Relaxed crystal structures

Li4MgGe2Se7 (Cc), relaxed in r2SCAN+rVV10:
{"group": "Cc", "cell": {"a": 17.821, "b": 7.026, "c": 10.663, "beta": 94.34}, "sites": [["Ge", "4a", 0, 0.3283, 0], ["Li", "4a", 0.8489, 0.3571, 0.2863], ["Ge", "4a", 0.7126, 0.3316, 0.5634], ["Li", "4a", 0.5731, 0.3357, 0.8609], ["Mg", "4a", 0.4235, 0.3218, 0.1363], ["Li", "4a", 0.2819, 0.3218, 0.4444], ["Li", "4a", 0.1436, 0.3151, 0.7274], ["Se", "4a", 0.1082, 0.3351, 0.153], ["Se", "4a", 0.9663, 0.358, 0.4445], ["Se", "4a", 0.8072, 0.3067, 0.7313], ["Se", "4a", 0.6763, 0.3538, 0.0321], ["Se", "4a", 0.5301, 0.3285, 0.3164], ["Se", "4a", 0.4003, 0.3201, 0.5937], ["Se", "4a", 0.2499, 0.3378, 0.8919]]}

Li4CdGe2TeS6 (Cc), relaxed in r2SCAN+rVV10:
{"group": "Cc", "cell": {"a": 17.672, "b": 6.784, "c": 10.273, "beta": 94.05}, "sites": [["Ge", "4a", 0.996, 0.3325, 0.993], ["Li", "4a", 0.8527, 0.3518, 0.2793], ["Ge", "4a", 0.7218, 0.3368, 0.5603], ["Li", "4a", 0.5716, 0.3466, 0.8921], ["Cd", "4a", 0.4253, 0.3303, 0.1329], ["Li", "4a", 0.2827, 0.3309, 0.4319], ["Li", "4a", 0.1509, 0.2609, 0.736], ["Te", "4a", 0.1108, 0.3474, 0.1667], ["S", "4a", 0.9651, 0.3606, 0.4357], ["S", "4a", 0.8107, 0.3171, 0.7259], ["S", "4a", 0.6855, 0.3566, 0.0295], ["S", "4a", 0.5302, 0.333, 0.3204], ["S", "4a", 0.398, 0.309, 0.5792], ["S", "4a", 0.2551, 0.3245, 0.8893]]}

Li4CdGe2TeSe6 (Cc), relaxed in r2SCAN+rVV10:
{"group": "Cc", "cell": {"a": 18.35, "b": 7.091, "c": 10.753, "beta": 93.91}, "sites": [["Ge", "4a", 0.996, 0.3301, 0.993], ["Li", "4a", 0.8488, 0.3558, 0.2789], ["Ge", "4a", 0.7161, 0.3343, 0.558], ["Li", "4a", 0.5707, 0.3418, 0.8787], ["Cd", "4a", 0.4231, 0.3247, 0.1302], ["Li", "4a", 0.2807, 0.3284, 0.4348], ["Li", "4a", 0.1465, 0.2811, 0.7305], ["Te", "4a", 0.1079, 0.3431, 0.1588], ["Se", "4a", 0.9636, 0.3595, 0.4327], ["Se", "4a", 0.8068, 0.3123, 0.7261], ["Se", "4a", 0.6804, 0.3527, 0.0277], ["Se", "4a", 0.5291, 0.334, 0.3152], ["Se", "4a", 0.3961, 0.3126, 0.5822], ["Se", "4a", 0.2514, 0.3314, 0.8857]]}

Li4ZnGe2TeSe6 (Cc), relaxed in r2SCAN+rVV10:
{"group": "Cc", "cell": {"a": 18.221, "b": 6.953, "c": 10.653, "beta": 94.34}, "sites": [["Ge", "4a", 0.996, 0.3277, 0.993], ["Li", "4a", 0.8522, 0.3475, 0.2759], ["Ge", "4a", 0.7201, 0.3335, 0.5516], ["Li", "4a", 0.5685, 0.345, 0.876], ["Zn", "4a", 0.4248, 0.3201, 0.1328], ["Li", "4a", 0.2866, 0.3289, 0.4285], ["Li", "4a", 0.1442, 0.2761, 0.7207], ["Te", "4a", 0.1108, 0.34, 0.1569], ["Se", "4a", 0.961, 0.351, 0.4454], ["Se", "4a", 0.8153, 0.3099, 0.7174], ["Se", "4a", 0.6838, 0.3489, 0.0179], ["Se", "4a", 0.5248, 0.3265, 0.3056], ["Se", "4a", 0.3995, 0.3361, 0.5839], ["Se", "4a", 0.2502, 0.3339, 0.875]]}

Li3GaGeSe5 (Cc), relaxed in r2SCAN+rVV10:
{"group": "Cc", "cell": {"a": 14.005, "b": 6.794, "c": 10.469, "beta": 110.58}, "sites": [["Ge", "4a", 0, 0.3169, 0], ["Li", "4a", 0.2048, 0.3661, 0.3766], ["Ga", "4a", 0.4013, 0.3176, 0.8026], ["Li", "4a", 0.5971, 0.3231, 0.1897], ["Li", "4a", 0.7987, 0.3293, 0.5944], ["Se", "4a", 0.8552, 0.3149, 0.0712], ["Se", "4a", 0.0485, 0.3559, 0.4605], ["Se", "4a", 0.2569, 0.291, 0.8611], ["Se", "4a", 0.4502, 0.3399, 0.2815], ["Se", "4a", 0.6403, 0.3317, 0.657]]}

NaLi3CdGe2TeSe6 (Cc), relaxed in r2SCAN+rVV10:
{"group": "Cc", "cell": {"a": 18.782, "b": 7.022, "c": 11.089, "beta": 97.08}, "sites": [["Ge", "4a", 0.996, 0.3279, 0.993], ["Na", "4a", 0.833, 0.3352, 0.2672], ["Ge", "4a", 0.7116, 0.3168, 0.5712], ["Li", "4a", 0.5741, 0.337, 0.8944], ["Cd", "4a", 0.4242, 0.3164, 0.1321], ["Li", "4a", 0.2786, 0.3156, 0.4397], ["Li", "4a", 0.1377, 0.2777, 0.7334], ["Te", "4a", 0.1037, 0.3374, 0.1686], ["Se", "4a", 0.9647, 0.355, 0.44], ["Se", "4a", 0.8068, 0.2687, 0.7293], ["Se", "4a", 0.6864, 0.3572, 0.046], ["Se", "4a", 0.5274, 0.3385, 0.3224], ["Se", "4a", 0.3995, 0.3204, 0.5699], ["Se", "4a", 0.2344, 0.3501, 0.9009]]}

Li4CdGe2Te2Se5 (Cc), relaxed in r2SCAN+rVV10:
{"group": "Cc", "cell": {"a": 18.6, "b": 7.212, "c": 10.827, "beta": 94.08}, "sites": [["Ge", "4a", 0.999, 0.3361, 0.991], ["Li", "4a", 0.8474, 0.3668, 0.2963], ["Ge", "4a", 0.7138, 0.337, 0.557], ["Li", "4a", 0.5672, 0.3532, 0.8725], ["Cd", "4a", 0.4222, 0.3096, 0.1339], ["Li", "4a", 0.2677, 0.3327, 0.422], ["Li", "4a", 0.1473, 0.281, 0.7268], ["Te", "4a", 0.1092, 0.3442, 0.1577], ["Se", "4a", 0.9656, 0.3576, 0.4348], ["Se", "4a", 0.8038, 0.316, 0.7247], ["Se", "4a", 0.6751, 0.3578, 0.0242], ["Se", "4a", 0.5304, 0.3208, 0.3118], ["Te", "4a", 0.3902, 0.3152, 0.5833], ["Se", "4a", 0.2494, 0.3238, 0.8854]]}

Li4CdGe2Te2Se5 (Cc), relaxed in r2SCAN+rVV10:
{"group": "Cc", "cell": {"a": 18.659, "b": 7.113, "c": 10.915, "beta": 93.24}, "sites": [["Ge", "4a", 0.996, 0.3302, 0.993], ["Li", "4a", 0.8537, 0.3306, 0.2881], ["Ge", "4a", 0.7121, 0.3401, 0.5548], ["Li", "4a", 0.5714, 0.3399, 0.8765], ["Cd", "4a", 0.4293, 0.3238, 0.1334], ["Li", "4a", 0.2779, 0.3441, 0.4583], ["Li", "4a", 0.1453, 0.2858, 0.7317], ["Te", "4a", 0.1057, 0.3402, 0.1548], ["Se", "4a", 0.9659, 0.3579, 0.4353], ["Te", "4a", 0.8068, 0.3108, 0.736], ["Se", "4a", 0.6755, 0.3478, 0.0289], ["Se", "4a", 0.5306, 0.3338, 0.3181], ["Se", "4a", 0.3987, 0.3167, 0.5838], ["Se", "4a", 0.2477, 0.3297, 0.886]]}

Li4CdGe2Te2Se5 (P1), relaxed in r2SCAN+rVV10:
{"group": "P1", "cell": {"a": 7.135, "b": 6.032, "c": 9.254, "alpha": 90.75, "beta": 97.78, "gamma": 65.22}, "sites": [["Cd", "1a", 0.983, 0.994, 0.004], ["Li", "1a", 0.5891, 0.6567, 0.8493], ["Ge", "1a", 0.1406, 0.4373, 0.7148], ["Li", "1a", 0.6754, 0.0977, 0.5654], ["Li", "1a", 0.2936, 0.7986, 0.4355], ["Ge", "1a", 0.8338, 0.5811, 0.2797], ["Li", "1a", 0.4221, 0.2858, 0.1695], ["Te", "1a", 0.3025, 0.1009, 0.9218], ["Se", "1a", 0.8556, 0.7887, 0.7755], ["Se", "1a", 0.4198, 0.4958, 0.6459], ["Te", "1a", -0.0165, 0.2481, 0.4977], ["Se", "1a", 0.5539, 0.9218, 0.3452], ["Se", "1a", 0.113, 0.6624, 0.2253], ["Se", "1a", 0.6914, 0.4056, 0.0884]]}
